Relaxed structures from a DFT study of these cases:
- TbScO3 (Pnma)
- perovskite TbScO3; stress-free
- ilmenite-type TbScO3; stress-free
- 4H hexagonal TbScO3; stress-free

They can include metastable forms, forms that only their symmetry keeps from distorting, and reference structures, such as a clean host or a free molecule. Many lattices were held, and may come from another functional. Learned potentials proposed many of the starting structures, and made any amorphous part.

A crystal, started in the perovskite structure (TbScO3), relaxed in PBEsol with the lattice free:
{"group": "Pnma", "cell": {"a": 5.698, "b": 7.872, "c": 5.405}, "sites": [["O", "4c", 0.0539, 0.25, 0.8724], ["O", "8d", 0.1947, 0.0668, 0.3079], ["Sc", "4a", 0, 0, 0], ["Tb", "4c", 0.0635, 0.75, 0.5203]]}

A crystal, started in the perovskite structure (TbScO3), relaxed in r2SCAN+rVV10 with the lattice free:
{"group": "Pnma", "cell": {"a": 5.714, "b": 7.884, "c": 5.422}, "sites": [["O", "4c", 0.0534, 0.25, 0.8735], ["O", "8d", 0.1937, 0.0657, 0.3094], ["Sc", "4a", 0, 0, 0], ["Tb", "4c", 0.0628, 0.75, 0.5188]]}

A crystal, started in the perovskite structure (TbScO3), relaxed in LDA with the lattice free:
{"group": "Pnma", "cell": {"a": 5.659, "b": 7.782, "c": 5.358}, "sites": [["O", "4c", 0.0529, 0.25, 0.8729], ["O", "8d", 0.1945, 0.0663, 0.3084], ["Sc", "4a", 0, 0, 0], ["Tb", "4c", 0.0651, 0.75, 0.5202]]}

A crystal, started in the ilmenite structure (TbScO3), relaxed in PBEsol with the lattice free:
{"group": "R-3", "cell": {"a": 5.534, "c": 14.632}, "sites": [["O", "18f", 0.0241, 0.7187, 0.253], ["Sc", "6c", 0, 0, 0.352], ["Tb", "6c", 0, 0, 0.1363]]}

A crystal, started in the ilmenite structure (TbScO3), loosely relaxed in r2SCAN+rVV10 with the lattice free:
{"group": "R-3", "cell": {"a": 5.545, "c": 14.687}, "sites": [["O", "18f", 0.0237, 0.7177, 0.2532], ["Sc", "6c", 0, 0, 0.3518], ["Tb", "6c", 0, 0, 0.1361]]}

A crystal, started in the ilmenite structure (TbScO3), loosely relaxed in LDA with the lattice free:
{"group": "R-3", "cell": {"a": 5.489, "c": 14.475}, "sites": [["O", "18f", 0.0252, 0.7199, 0.2529], ["Sc", "6c", 0, 0, 0.352], ["Tb", "6c", 0, 0, 0.1359]]}

A crystal, started in the hexagonal perovskite structure (TbScO3), relaxed in PBEsol with the lattice free:
{"group": "P31c", "cell": {"a": 5.527, "c": 9.967}, "sites": [["O", "6c", 0.0196, 0.6455, 0.9756], ["O", "6c", 0.0573, 0.3592, 0.2286], ["Sc", "2b", "1/3", "2/3", 0.1013], ["Sc", "2b", "1/3", "2/3", 0.3889], ["Tb", "2a", 0, 0, 0.0913], ["Tb", "2b", "1/3", "2/3", 0.7998]]}

A crystal, started in the hexagonal perovskite structure (TbScO3), loosely relaxed in r2SCAN+rVV10 with the lattice free:
{"group": "P31c", "cell": {"a": 5.541, "c": 9.986}, "sites": [["O", "6c", 0.0187, 0.6448, 0.9761], ["O", "6c", 0.0574, 0.3596, 0.2287], ["Sc", "2b", "1/3", "2/3", 0.101], ["Sc", "2b", "1/3", "2/3", 0.3885], ["Tb", "2a", 0, 0, 0.091], ["Tb", "2b", "1/3", "2/3", 0.799]]}

A crystal, started in the hexagonal perovskite structure (TbScO3), loosely relaxed in LDA with the lattice free:
{"group": "P31c", "cell": {"a": 5.481, "c": 9.86}, "sites": [["O", "6c", 0.0199, 0.6453, 0.9755], ["O", "6c", 0.0589, 0.3588, 0.2293], ["Sc", "2b", "1/3", "2/3", 0.1012], ["Sc", "2b", "1/3", "2/3", 0.3883], ["Tb", "2a", 0, 0, 0.0906], ["Tb", "2b", "1/3", "2/3", 0.7992]]}
